Relaxed crystal structures

LuIn (Pm-3m), relaxed in r2SCAN:
{"group": "Pm-3m", "cell": {"a": 3.67}, "sites": [["Lu", "1a", 0, 0, 0], ["In", "1b", 0.5, 0.5, 0.5]]}

LuHg (Pm-3m), relaxed in r2SCAN:
{"group": "Pm-3m", "cell": {"a": 3.618}, "sites": [["Lu", "1a", 0, 0, 0], ["Hg", "1b", 0.5, 0.5, 0.5]]}

Lu3In (Pm-3m), relaxed in r2SCAN:
{"group": "Pm-3m", "cell": {"a": 4.713}, "sites": [["In", "1a", 0, 0, 0], ["Lu", "3c", 0, 0.5, 0.5]]}

LuZn (Pm-3m), relaxed in r2SCAN:
{"group": "Pm-3m", "cell": {"a": 3.46}, "sites": [["Lu", "1a", 0, 0, 0], ["Zn", "1b", 0.5, 0.5, 0.5]]}

LuCd (Pm-3m), relaxed in r2SCAN:
{"group": "Pm-3m", "cell": {"a": 3.643}, "sites": [["Lu", "1a", 0, 0, 0], ["Cd", "1b", 0.5, 0.5, 0.5]]}
